Relaxed structures from a DFT study of V on Si's site at the Si core of the basal 30° Shockley partial in SiC (P63mc)

They can include metastable forms and reference structures, such as a clean host or a free molecule. Learned potentials proposed many of the starting structures, and made any amorphous part.

The defect in the dipole's cell (C448Si447V, net moment 1 μB), relaxed in r2SCAN:
896
Lattice="19.1785 -20.1684 -0.681 18.2296 20.1684 0.7312 0 0 12.3107" pbc="T T T"
Si 11.868 0.266 0.045
Si 20.811 -2.2 0.127
C 15.394 -0.33 0.085
C 17.272 -17.956 0.196
Si 20.836 -17.332 0.198
C 20.893 -5.354 0.236
Si 19.102 -4.729 0.225
C 19.047 -2.834 0.155
C 24.398 -2.804 0.16
Si 15.49 -2.219 0.191
Si 26.167 -2.147 0.169
C 15.553 -15.434 0.289
C 20.888 -15.442 0.25
Si 19.114 -14.809 0.262
C 19.141 -12.913 0.292
C 24.502 -12.926 0.313
Si 15.585 -12.288 0.327
Si 20.925 -12.29 0.291
C 15.592 -10.404 0.326
C 20.931 -10.398 0.301
Si 17.368 -9.772 0.301
Si 22.713 -9.763 0.32
C 17.361 -7.88 0.282
C 22.704 -7.862 0.312
Si 15.581 -7.261 0.298
Si 20.916 -7.245 0.279
C 15.561 -5.376 0.27
C 26.267 -5.313 0.339
Si 13.781 -4.756 0.311
Si 24.461 -4.699 0.264
C 13.741 -2.863 0.275
Si 10.25 -2.318 0.337
C 13.806 -12.904 0.367
C 10.257 -10.392 0.428
C 26.287 -10.403 0.381
Si 12.036 -9.775 0.377
Si 28.07 -9.767 0.449
C 12.033 -7.893 0.356
Si 10.253 -7.286 0.418
Si 26.279 -7.218 0.382
C 10.249 -5.414 0.421
C 28.065 -7.853 0.475
Si 8.479 -4.785 0.496
Si 29.902 -4.716 0.523
C 8.487 -2.907 0.536
C 29.965 -2.846 0.54
C 31.68 -5.36 0.598
Si 8.668 0.248 0.593
C 3.222 -2.845 0.668
Si 5 -2.222 0.651
Si 31.758 -2.192 0.698
C 5.075 -0.327 0.75
C 31.886 -0.3 0.844
Si 3.327 0.313 0.779
Si 35.424 0.322 0.842
Si 30.146 0.327 0.931
C 3.427 2.203 0.875
Si 7.051 2.788 0.938
C 8.848 2.115 0.989
C 30.203 2.236 1.034
Si 33.741 2.846 0.966
C 7.09 4.685 0.995
Si 5.304 5.338 0.964
Si 7.112 7.861 1.039
Si 28.481 2.965 1.149
Si 10.698 5.297 1.121
Si 32.018 5.374 1.074
C 10.69 7.213 1.123
C 28.491 4.823 1.168
Si 26.711 5.418 1.243
C 26.709 7.296 1.233
Si 12.472 7.854 1.205
Si 28.488 7.904 1.175
C 12.464 9.755 1.215
Si 24.927 10.398 1.229
C 24.929 12.28 1.224
Si 12.476 12.918 1.247
C 24.997 2.252 1.317
C 12.497 4.684 1.258
C 23.182 4.752 1.322
Si 16.077 5.35 1.327
Si 21.404 5.372 1.342
C 16.053 7.246 1.283
C 21.384 7.264 1.309
Si 17.828 7.876 1.304
Si 23.154 7.896 1.285
C 17.819 9.765 1.292
C 23.15 9.776 1.266
Si 14.25 10.388 1.261
Si 19.597 10.399 1.293
C 14.256 12.288 1.282
C 19.605 12.292 1.3
Si 17.829 12.915 1.309
Si 23.159 12.908 1.27
C 17.855 14.804 1.341
C 23.175 14.791 1.302
Si 16.084 15.438 1.34
Si 21.412 15.431 1.338
Si 25.069 0.353 1.435
C 14.34 2.19 1.421
C 19.705 2.216 1.427
Si 12.524 2.787 1.353
Si 17.917 2.837 1.425
Si 23.222 2.864 1.371
C 17.865 4.726 1.358
C 16.138 17.334 1.403
Si 17.927 17.964 1.42
C 23.338 -0.298 1.522
Si 19.805 0.32 1.532
C 18.006 19.859 1.498
C 18.057 -0.322 1.572
Si 14.451 0.298 1.599
C 19.933 -17.959 1.723
Si 18.169 -17.328 1.743
C 16.391 -2.846 1.73
C 21.721 -2.823 1.689
C 27.089 -2.759 1.748
Si 18.147 -2.21 1.683
Si 23.491 -2.183 1.678
C 12.662 -0.351 1.693
C 18.216 -15.439 1.796
Si 16.447 -14.805 1.827
Si 21.793 -14.815 1.798
C 21.819 -12.916 1.828
Si 18.252 -12.29 1.835
Si 23.606 -12.294 1.849
C 18.259 -10.402 1.839
Si 20.038 -9.768 1.836
C 14.694 -7.881 1.846
C 20.029 -7.872 1.821
Si 18.246 -7.253 1.814
C 18.223 -5.365 1.777
C 23.577 -5.335 1.811
Si 16.439 -4.739 1.791
Si 21.777 -4.718 1.769
Si 12.827 -2.234 1.806
C 16.471 -12.913 1.857
Si 12.924 -12.275 1.916
C 12.927 -10.398 1.907
C 23.609 -10.397 1.866
Si 14.702 -9.772 1.867
Si 25.392 -9.761 1.91
C 25.385 -7.85 1.914
Si 12.913 -7.267 1.883
Si 23.595 -7.231 1.855
C 12.894 -5.38 1.866
Si 11.113 -4.758 1.944
Si 27.158 -4.659 1.883
Si 9.364 -9.775 1.976
C 9.362 -7.899 1.962
Si 7.59 -7.277 2.023
Si 28.962 -7.216 2.033
C 7.598 -5.401 2.046
C 28.968 -5.294 2.046
C 11.067 -2.832 1.95
Si 5.839 -4.75 2.106
Si 7.666 -2.259 2.118
Si 32.586 -4.722 2.161
C 5.877 -2.856 2.165
C 32.642 -2.824 2.234
Si 2.351 -2.209 2.218
V 29.018 -2.218 2.166
C 7.827 -0.367 2.196
Si 34.44 -2.201 2.27
C 2.422 -0.313 2.295
Si 0.67 0.319 2.319
Si 6.027 0.287 2.278
C 34.526 -0.305 2.371
Si 32.768 0.331 2.41
Si 27.64 0.544 2.37
C 6.126 2.175 2.445
Si 4.345 2.82 2.431
C 29.293 -0.268 2.502
C 32.848 2.221 2.501
C 4.395 4.713 2.488
Si 9.781 2.728 2.619
Si 31.094 2.861 2.573
C 9.791 4.646 2.625
C 31.126 4.75 2.619
Si 8.001 5.31 2.559
C 8.008 7.222 2.583
C 27.619 2.369 2.716
Si 29.371 5.418 2.698
C 29.377 7.295 2.706
Si 9.792 7.85 2.651
C 9.787 9.757 2.677
Si 11.568 10.395 2.745
Si 25.851 2.917 2.828
C 25.827 4.79 2.8
Si 13.395 5.33 2.799
Si 24.054 5.396 2.845
C 13.375 7.232 2.759
C 18.721 7.255 2.85
C 24.043 7.281 2.821
Si 15.155 7.866 2.81
Si 20.494 7.884 2.846
Si 25.818 7.903 2.778
C 15.145 9.759 2.807
C 20.486 9.77 2.83
C 25.816 9.776 2.76
Si 16.926 10.394 2.829
Si 22.263 10.402 2.81
C 11.567 12.305 2.772
C 16.934 12.291 2.843
C 22.269 12.29 2.812
Si 15.155 12.915 2.831
Si 20.497 12.914 2.84
C 11.607 2.136 2.895
C 22.355 2.23 2.93
Si 15.239 2.824 2.949
C 15.191 4.714 2.867
C 20.527 4.736 2.893
Si 18.745 5.361 2.889
C 15.182 14.807 2.864
C 20.519 14.801 2.871
Si 18.752 15.436 2.89
C 18.799 17.33 2.948
C 26.046 -0.247 2.986
Si 22.443 0.335 3.043
C 17.037 2.206 2.974
Si 20.576 2.847 2.951
C 15.402 -0.334 3.13
C 20.697 -0.311 3.09
Si 17.148 0.311 3.086
C 19.046 -2.834 3.236
Si 20.81 -2.199 3.209
C 17.272 -17.956 3.273
Si 20.838 -17.333 3.273
C 20.889 -15.442 3.328
Si 19.114 -14.809 3.339
C 15.562 -5.376 3.344
C 20.892 -5.354 3.316
Si 19.101 -4.729 3.305
Si 24.472 -4.69 3.348
C 13.741 -2.867 3.331
C 24.434 -2.788 3.256
Si 15.49 -2.222 3.256
Si 26.223 -2.119 3.254
Si 11.791 0.255 3.294
C 15.554 -15.433 3.366
C 13.807 -12.903 3.444
C 19.141 -12.914 3.369
C 24.5 -12.923 3.39
Si 15.585 -12.288 3.403
Si 20.925 -12.29 3.368
C 15.592 -10.404 3.4
C 20.931 -10.399 3.378
Si 17.369 -9.772 3.378
Si 22.713 -9.764 3.398
C 12.033 -7.893 3.434
C 17.361 -7.88 3.358
C 22.703 -7.863 3.39
Si 15.582 -7.261 3.375
Si 20.916 -7.245 3.358
C 26.275 -5.303 3.427
Si 13.782 -4.758 3.383
C 10.257 -10.39 3.507
C 26.288 -10.402 3.459
Si 12.037 -9.775 3.453
Si 28.07 -9.766 3.526
Si 10.253 -7.287 3.486
Si 26.281 -7.213 3.464
C 10.248 -5.416 3.492
C 28.065 -7.852 3.551
Si 8.477 -4.791 3.585
Si 29.903 -4.688 3.631
C 8.475 -2.917 3.646
Si 10.229 -2.316 3.597
C 31.677 -5.347 3.675
C 3.222 -2.844 3.739
Si 5.001 -2.221 3.721
C 30.012 -2.801 3.777
Si 31.785 -2.178 3.797
C 5.084 -0.326 3.793
Si 3.331 0.312 3.836
Si 8.594 0.263 3.841
C 31.871 -0.285 3.946
Si 35.428 0.322 3.921
C 3.429 2.202 3.949
Si 30.114 0.373 4.033
Si 7.037 2.803 4.023
Si 33.742 2.847 4.044
Si 5.3 5.344 4.043
C 8.813 2.139 4.085
C 30.212 2.254 4.126
C 7.083 4.696 4.075
Si 7.111 7.861 4.116
C 10.218 -0.507 4.159
Si 28.476 2.931 4.237
C 28.487 4.805 4.249
Si 10.7 5.298 4.196
Si 32.019 5.375 4.151
C 10.691 7.213 4.199
C 12.503 4.689 4.329
Si 26.712 5.415 4.321
C 26.709 7.295 4.311
Si 12.473 7.854 4.282
Si 28.487 7.906 4.253
C 12.465 9.755 4.292
C 23.15 9.776 4.344
Si 14.249 10.391 4.339
Si 24.927 10.399 4.306
C 24.93 12.281 4.3
Si 12.473 12.926 4.325
Si 23.16 12.908 4.346
C 24.997 2.261 4.392
Si 12.537 2.797 4.424
Si 23.223 2.865 4.447
C 17.864 4.725 4.436
C 23.182 4.753 4.4
Si 16.076 5.348 4.405
Si 21.404 5.373 4.419
C 16.052 7.245 4.361
C 21.384 7.265 4.387
Si 17.828 7.876 4.382
Si 23.154 7.896 4.362
C 17.819 9.765 4.37
Si 19.597 10.398 4.371
C 14.254 12.292 4.36
C 19.605 12.292 4.378
Si 17.829 12.915 4.387
C 17.856 14.804 4.419
C 23.176 14.792 4.374
Si 16.085 15.439 4.419
Si 21.412 15.431 4.413
Si 25.11 0.369 4.497
C 14.357 2.192 4.493
C 19.703 2.215 4.505
Si 17.914 2.835 4.504
C 16.14 17.334 4.483
Si 17.928 17.964 4.498
C 23.36 -0.288 4.584
Si 19.795 0.32 4.612
C 18.007 19.859 4.578
C 12.847 -0.366 4.75
C 18.039 -0.32 4.653
Si 14.536 0.298 4.661
C 19.936 -17.96 4.8
Si 18.17 -17.329 4.821
Si 21.78 -4.717 4.847
C 16.38 -2.843 4.809
C 21.728 -2.82 4.766
Si 18.14 -2.209 4.761
Si 23.499 -2.173 4.756
C 18.217 -15.439 4.874
Si 16.447 -14.805 4.906
Si 21.79 -14.811 4.877
C 16.471 -12.912 4.935
C 21.817 -12.914 4.906
Si 18.252 -12.29 4.913
Si 23.606 -12.294 4.928
C 18.259 -10.402 4.917
C 23.609 -10.397 4.944
Si 14.707 -9.777 4.945
Si 20.037 -9.768 4.914
C 14.705 -7.894 4.923
C 20.027 -7.872 4.899
Si 18.244 -7.253 4.892
Si 23.595 -7.231 4.932
C 12.927 -5.419 4.944
C 18.22 -5.364 4.855
C 23.578 -5.335 4.887
Si 16.434 -4.738 4.869
C 27.209 -2.727 4.874
Si 12.873 -2.261 4.88
Si 12.925 -12.274 4.994
C 12.929 -10.397 4.985
Si 25.393 -9.76 4.988
C 9.365 -7.891 5.041
C 25.386 -7.848 4.992
Si 12.93 -7.287 4.961
Si 11.154 -4.838 5.018
Si 27.19 -4.657 4.969
C 11.167 -3.009 5.02
Si 9.366 -9.771 5.054
Si 7.589 -7.278 5.102
Si 28.965 -7.222 5.108
C 7.59 -5.406 5.126
C 28.974 -5.316 5.125
Si 5.83 -4.756 5.184
Si 32.59 -4.718 5.24
C 5.845 -2.87 5.244
Si 7.603 -2.251 5.199
Si 29.039 -2.137 5.241
C 32.665 -2.824 5.323
Si 2.358 -2.209 5.296
C 7.616 -0.357 5.296
Si 34.45 -2.199 5.355
C 2.441 -0.313 5.372
C 34.535 -0.304 5.448
Si 0.678 0.318 5.397
Si 5.93 0.303 5.369
C 29.17 -0.255 5.534
Si 32.782 0.336 5.483
C 6.102 2.189 5.525
Si 4.334 2.832 5.511
C 32.853 2.225 5.582
C 4.389 4.721 5.566
Si 8.003 5.311 5.635
Si 9.8 2.741 5.686
Si 31.102 2.871 5.653
C 9.797 4.654 5.701
C 31.129 4.757 5.699
C 8.008 7.223 5.661
Si 9.793 7.85 5.729
C 27.592 2.374 5.785
Si 29.373 5.422 5.768
C 13.374 7.23 5.838
C 29.378 7.298 5.78
C 9.787 9.757 5.754
C 25.816 9.779 5.837
Si 11.57 10.394 5.822
C 11.57 12.303 5.849
C 10.245 -0.515 5.899
Si 25.837 2.929 5.902
C 15.189 4.713 5.947
C 25.822 4.798 5.879
Si 13.393 5.327 5.88
Si 24.051 5.4 5.923
C 18.722 7.255 5.927
C 24.042 7.284 5.899
Si 15.154 7.866 5.888
Si 20.494 7.884 5.924
Si 25.818 7.904 5.855
C 15.144 9.759 5.884
C 20.487 9.77 5.908
Si 16.926 10.394 5.907
Si 22.263 10.402 5.888
C 16.933 12.29 5.921
C 22.27 12.291 5.889
Si 15.155 12.916 5.909
Si 20.497 12.915 5.918
C 15.184 14.807 5.942
C 20.521 14.802 5.949
C 25.95 -0.284 6.043
C 11.638 2.155 5.955
C 22.359 2.23 6.007
Si 15.235 2.823 6.029
Si 20.578 2.847 6.028
C 20.528 4.736 5.97
Si 18.746 5.361 5.966
Si 18.753 15.436 5.968
C 18.802 17.331 6.027
Si 22.455 0.335 6.111
Si 27.591 0.556 6.147
C 17.034 2.206 6.056
C 15.394 -0.33 6.24
C 20.705 -0.311 6.163
Si 11.869 0.265 6.201
Si 17.144 0.312 6.184
C 19.048 -2.834 6.31
C 24.432 -2.8 6.33
Si 15.489 -2.219 6.346
Si 20.813 -2.199 6.284
Si 26.21 -2.136 6.336
C 17.273 -17.956 6.353
Si 20.836 -17.332 6.353
C 15.554 -15.433 6.446
C 20.888 -15.442 6.406
Si 19.114 -14.809 6.418
C 19.141 -12.913 6.447
Si 20.925 -12.29 6.447
C 17.36 -7.88 6.437
Si 20.916 -7.245 6.435
C 15.561 -5.376 6.425
C 20.893 -5.354 6.392
Si 19.102 -4.729 6.381
Si 24.471 -4.696 6.425
C 13.74 -2.863 6.43
C 13.806 -12.902 6.523
C 24.502 -12.926 6.468
Si 15.585 -12.288 6.483
C 15.592 -10.404 6.481
C 20.931 -10.398 6.456
C 26.288 -10.403 6.536
Si 12.037 -9.775 6.532
Si 17.368 -9.772 6.457
Si 22.713 -9.763 6.476
C 12.033 -7.893 6.512
C 22.704 -7.862 6.467
Si 15.581 -7.261 6.453
Si 26.283 -7.211 6.541
C 26.28 -5.298 6.503
Si 13.781 -4.756 6.466
Si 10.25 -2.318 6.492
C 10.257 -10.391 6.584
Si 28.07 -9.767 6.603
C 28.066 -7.854 6.628
Si 10.253 -7.286 6.573
C 10.249 -5.414 6.577
Si 8.479 -4.785 6.652
Si 29.897 -4.694 6.698
C 8.487 -2.906 6.691
Si 8.668 0.248 6.747
C 31.675 -5.347 6.752
C 3.222 -2.845 6.823
C 29.946 -2.798 6.776
Si 5 -2.222 6.807
Si 31.762 -2.189 6.855
C 5.075 -0.327 6.905
Si 3.327 0.313 6.934
C 31.885 -0.294 7.002
Si 35.426 0.323 7
C 3.427 2.203 7.03
Si 30.148 0.348 7.08
C 8.848 2.115 7.144
Si 7.051 2.788 7.093
Si 33.743 2.847 7.125
Si 5.304 5.338 7.12
C 30.205 2.245 7.19
C 7.09 4.685 7.151
Si 32.019 5.377 7.231
Si 7.112 7.861 7.194
Si 28.481 2.972 7.304
C 28.491 4.828 7.323
Si 10.698 5.298 7.277
C 10.69 7.213 7.277
Si 28.488 7.904 7.33
C 12.497 4.684 7.413
Si 26.71 5.42 7.398
C 16.053 7.246 7.438
C 26.709 7.297 7.389
Si 12.473 7.854 7.36
Si 23.154 7.896 7.44
C 12.465 9.755 7.37
C 17.819 9.765 7.448
C 23.15 9.776 7.422
Si 14.249 10.391 7.417
Si 19.597 10.399 7.448
Si 24.927 10.399 7.384
C 14.254 12.292 7.437
C 24.929 12.28 7.379
Si 12.473 12.926 7.403
Si 23.16 12.908 7.426
C 24.998 2.252 7.472
Si 12.524 2.786 7.508
Si 23.223 2.864 7.526
C 17.865 4.726 7.513
C 23.182 4.753 7.478
Si 16.077 5.35 7.482
Si 21.404 5.372 7.498
C 21.384 7.264 7.465
Si 17.828 7.876 7.459
C 19.605 12.292 7.456
Si 17.829 12.915 7.465
C 17.856 14.804 7.497
C 23.175 14.791 7.457
Si 16.085 15.439 7.497
Si 21.412 15.431 7.494
Si 25.072 0.351 7.59
C 14.34 2.19 7.577
C 19.705 2.216 7.582
Si 17.917 2.837 7.581
C 16.144 17.334 7.565
Si 17.93 17.964 7.578
C 18.057 -0.321 7.727
C 23.341 -0.298 7.677
Si 19.804 0.321 7.687
C 18.007 19.86 7.655
C 21.726 -2.823 7.843
Si 18.146 -2.21 7.837
Si 23.498 -2.182 7.835
C 12.663 -0.352 7.848
Si 14.451 0.298 7.754
C 19.933 -17.959 7.879
Si 18.169 -17.328 7.899
C 18.222 -5.365 7.932
Si 16.439 -4.739 7.946
Si 21.779 -4.718 7.924
C 16.391 -2.846 7.885
C 18.217 -15.439 7.952
Si 16.448 -14.805 7.984
Si 21.793 -14.815 7.954
C 16.471 -12.913 8.012
C 21.819 -12.916 7.983
Si 18.252 -12.29 7.991
Si 23.606 -12.294 8.004
C 18.259 -10.402 7.994
C 23.609 -10.397 8.021
Si 14.702 -9.772 8.023
Si 20.038 -9.768 7.991
C 14.694 -7.881 8.001
C 20.028 -7.873 7.976
Si 12.913 -7.267 8.038
Si 18.246 -7.253 7.969
Si 23.595 -7.231 8.01
C 12.893 -5.38 8.022
C 23.579 -5.336 7.965
Si 27.19 -4.655 8.05
C 27.206 -2.72 7.959
Si 12.828 -2.234 7.962
Si 12.924 -12.275 8.072
C 12.927 -10.398 8.063
Si 9.364 -9.775 8.132
Si 25.393 -9.76 8.065
C 9.362 -7.899 8.118
C 25.386 -7.849 8.068
Si 11.113 -4.758 8.099
C 11.067 -2.832 8.106
Si 7.59 -7.277 8.178
Si 28.965 -7.224 8.185
C 7.599 -5.401 8.201
C 28.974 -5.318 8.202
Si 5.84 -4.75 8.261
Si 32.583 -4.721 8.317
C 5.878 -2.856 8.32
Si 7.666 -2.259 8.273
Si 29.051 -2.157 8.303
C 32.637 -2.824 8.392
Si 2.352 -2.208 8.374
Si 34.437 -2.2 8.428
C 7.828 -0.367 8.351
Si 6.027 0.287 8.433
C 2.423 -0.313 8.451
C 34.525 -0.305 8.527
Si 0.671 0.319 8.475
Si 27.634 0.55 8.508
C 29.273 -0.291 8.62
Si 32.766 0.33 8.567
C 6.126 2.175 8.6
Si 4.345 2.82 8.586
C 4.395 4.713 8.643
C 32.848 2.22 8.659
Si 31.094 2.861 8.731
Si 8.001 5.31 8.714
C 8.008 7.222 8.738
Si 9.781 2.728 8.774
C 9.792 4.646 8.78
C 31.126 4.75 8.776
Si 9.793 7.85 8.806
C 9.787 9.756 8.832
C 27.619 2.368 8.866
Si 29.371 5.418 8.855
C 13.375 7.231 8.914
C 29.377 7.295 8.862
Si 25.818 7.903 8.934
C 25.816 9.777 8.915
Si 11.569 10.393 8.899
C 11.569 12.301 8.926
Si 25.851 2.918 8.982
C 15.191 4.714 9.022
C 20.527 4.736 9.048
C 25.827 4.791 8.955
Si 13.395 5.33 8.954
Si 18.745 5.361 9.045
Si 24.054 5.396 9.001
C 18.721 7.255 9.005
C 24.043 7.281 8.977
Si 15.154 7.866 8.965
Si 20.494 7.884 9.001
C 15.144 9.759 8.961
C 20.486 9.77 8.985
Si 16.926 10.394 8.984
Si 22.263 10.402 8.966
C 16.933 12.291 8.998
C 22.269 12.29 8.967
Si 15.154 12.916 8.987
Si 20.497 12.914 8.995
C 15.18 14.808 9.019
C 20.519 14.801 9.027
Si 18.752 15.436 9.045
C 26.051 -0.248 9.143
C 11.607 2.136 9.051
C 17.037 2.206 9.129
C 22.355 2.23 9.084
Si 15.239 2.824 9.104
Si 20.576 2.847 9.106
C 18.801 17.33 9.106
C 20.697 -0.311 9.244
Si 17.148 0.31 9.242
Si 22.444 0.335 9.198
C 15.402 -0.334 9.285
C 17.272 -17.956 9.429
Si 20.838 -17.333 9.429
C 19.044 -2.834 9.389
C 24.441 -2.789 9.406
Si 15.49 -2.223 9.411
Si 20.808 -2.199 9.36
Si 26.23 -2.12 9.422
Si 11.791 0.254 9.449
C 15.554 -15.434 9.522
C 20.889 -15.442 9.483
Si 19.115 -14.809 9.495
C 19.141 -12.914 9.525
C 24.499 -12.924 9.546
Si 20.925 -12.29 9.524
C 20.931 -10.399 9.533
Si 17.368 -9.772 9.534
C 17.361 -7.88 9.514
C 22.702 -7.864 9.544
Si 15.582 -7.262 9.53
Si 20.915 -7.245 9.512
C 15.562 -5.376 9.5
C 20.892 -5.355 9.469
Si 13.782 -4.758 9.538
Si 19.101 -4.729 9.459
Si 24.475 -4.692 9.501
C 13.742 -2.867 9.487
C 13.807 -12.904 9.6
Si 15.585 -12.288 9.559
C 15.592 -10.404 9.556
C 26.287 -10.405 9.613
Si 12.036 -9.775 9.608
Si 22.712 -9.765 9.553
C 12.033 -7.893 9.589
Si 10.253 -7.287 9.641
Si 26.282 -7.214 9.616
C 10.248 -5.416 9.647
C 26.278 -5.302 9.578
C 10.257 -10.39 9.662
Si 28.069 -9.77 9.68
C 28.064 -7.858 9.704
Si 8.477 -4.791 9.74
C 31.672 -5.35 9.831
Si 29.892 -4.701 9.777
C 8.475 -2.917 9.802
C 29.933 -2.805 9.844
Si 10.229 -2.317 9.753
C 3.224 -2.844 9.895
Si 5.002 -2.221 9.876
Si 31.748 -2.189 9.937
C 5.085 -0.326 9.949
Si 3.332 0.312 9.992
Si 8.594 0.263 9.997
C 31.861 -0.294 10.096
Si 35.427 0.322 10.076
C 3.43 2.202 10.105
Si 30.103 0.349 10.172
C 8.813 2.139 10.241
Si 7.037 2.803 10.179
Si 33.742 2.846 10.2
C 7.083 4.696 10.23
Si 5.3 5.343 10.198
C 10.218 -0.507 10.315
C 30.205 2.238 10.273
Si 32.019 5.374 10.308
Si 7.111 7.86 10.271
Si 28.474 2.925 10.391
C 28.486 4.801 10.405
Si 10.7 5.298 10.351
C 10.69 7.213 10.354
Si 12.473 7.853 10.437
Si 28.487 7.906 10.408
C 12.465 9.754 10.448
C 24.997 2.262 10.546
C 12.503 4.689 10.484
Si 26.712 5.414 10.476
C 16.052 7.245 10.516
C 21.384 7.265 10.542
C 26.71 7.293 10.466
Si 17.828 7.876 10.537
Si 23.154 7.896 10.517
C 17.818 9.765 10.525
C 23.15 9.776 10.499
Si 14.249 10.39 10.494
Si 19.597 10.398 10.526
Si 24.927 10.399 10.461
C 14.253 12.291 10.515
C 19.605 12.292 10.534
C 24.93 12.281 10.456
Si 12.472 12.923 10.481
Si 17.829 12.915 10.542
Si 23.16 12.908 10.501
C 23.176 14.792 10.53
C 14.357 2.191 10.648
Si 12.537 2.797 10.58
Si 23.223 2.865 10.601
C 17.864 4.725 10.591
C 23.182 4.753 10.555
Si 16.076 5.348 10.56
Si 21.404 5.373 10.575
C 17.855 14.804 10.574
Si 16.084 15.438 10.574
Si 21.412 15.431 10.569
C 16.138 17.333 10.638
C 23.36 -0.289 10.737
Si 25.111 0.37 10.652
C 19.703 2.215 10.661
Si 17.915 2.835 10.659
Si 17.927 17.964 10.654
C 18.007 19.859 10.733
C 18.039 -0.32 10.808
Si 14.536 0.297 10.816
Si 19.795 0.32 10.766
C 21.721 -2.821 10.914
Si 18.14 -2.209 10.916
Si 23.489 -2.176 10.901
C 12.847 -0.367 10.905
C 19.936 -17.96 10.956
Si 18.17 -17.329 10.976
C 18.217 -15.44 11.029
Si 21.79 -14.811 11.032
Si 18.244 -7.253 11.047
C 18.22 -5.364 11.01
C 23.575 -5.339 11.037
Si 16.434 -4.738 11.024
Si 21.778 -4.717 10.999
C 16.38 -2.843 10.964
C 27.186 -2.735 11.036
Si 12.873 -2.262 11.035
Si 16.447 -14.805 11.061
C 16.471 -12.912 11.09
C 21.817 -12.914 11.061
Si 12.924 -12.275 11.149
Si 18.252 -12.29 11.069
Si 23.605 -12.295 11.083
C 12.928 -10.397 11.141
C 18.259 -10.402 11.072
C 23.608 -10.398 11.099
Si 14.707 -9.778 11.1
Si 20.037 -9.769 11.069
Si 25.392 -9.762 11.142
C 14.705 -7.894 11.079
C 20.028 -7.872 11.054
C 25.384 -7.852 11.144
Si 12.93 -7.287 11.116
Si 23.594 -7.233 11.085
C 12.928 -5.419 11.099
Si 27.182 -4.663 11.126
Si 9.366 -9.771 11.21
C 9.365 -7.891 11.196
Si 11.154 -4.838 11.173
C 11.167 -3.009 11.175
Si 7.589 -7.278 11.257
Si 28.962 -7.23 11.261
C 7.591 -5.406 11.281
C 28.967 -5.331 11.275
Si 5.83 -4.756 11.34
Si 32.585 -4.725 11.394
C 5.845 -2.87 11.4
Si 7.603 -2.251 11.355
Si 29.013 -2.152 11.37
C 32.644 -2.829 11.464
Si 2.358 -2.209 11.451
Si 34.439 -2.201 11.503
C 7.616 -0.357 11.451
C 2.441 -0.313 11.527
Si 5.93 0.303 11.525
C 34.531 -0.306 11.601
Si 0.678 0.318 11.552
Si 32.776 0.329 11.633
C 29.163 -0.271 11.684
C 6.102 2.189 11.681
C 32.85 2.22 11.735
Si 4.335 2.832 11.666
C 4.389 4.721 11.721
Si 9.8 2.741 11.842
Si 31.097 2.859 11.804
Si 8.003 5.311 11.791
C 8.008 7.222 11.816
C 27.591 2.367 11.941
C 9.797 4.653 11.857
C 31.127 4.749 11.852
Si 29.372 5.418 11.923
C 29.378 7.295 11.936
Si 9.793 7.849 11.884
C 9.786 9.756 11.91
C 25.822 4.796 12.034
Si 13.393 5.326 12.035
C 13.374 7.23 11.994
Si 15.154 7.865 12.043
Si 25.818 7.903 12.011
C 15.144 9.758 12.039
C 25.817 9.778 11.992
Si 11.569 10.392 11.977
Si 22.263 10.402 12.043
C 11.569 12.299 12.004
C 22.27 12.291 12.045
C 10.245 -0.515 12.055
C 11.638 2.155 12.11
Si 25.838 2.926 12.057
C 15.189 4.713 12.103
C 20.528 4.735 12.125
Si 18.746 5.36 12.122
Si 24.051 5.399 12.078
C 18.722 7.255 12.082
C 24.042 7.283 12.054
Si 20.494 7.884 12.079
C 20.487 9.77 12.063
Si 16.926 10.393 12.062
C 16.933 12.29 12.076
Si 15.154 12.914 12.064
Si 20.497 12.915 12.073
C 15.182 14.806 12.096
C 20.52 14.802 12.104
Si 18.753 15.436 12.123
C 25.945 -0.284 12.202
C 17.034 2.206 12.211
C 22.359 2.229 12.161
Si 15.235 2.823 12.185
Si 20.578 2.847 12.184
C 18.802 17.331 12.181
C 20.704 -0.312 12.317
Si 17.144 0.311 12.34
Si 22.454 0.335 12.265
Si 27.593 0.548 12.31
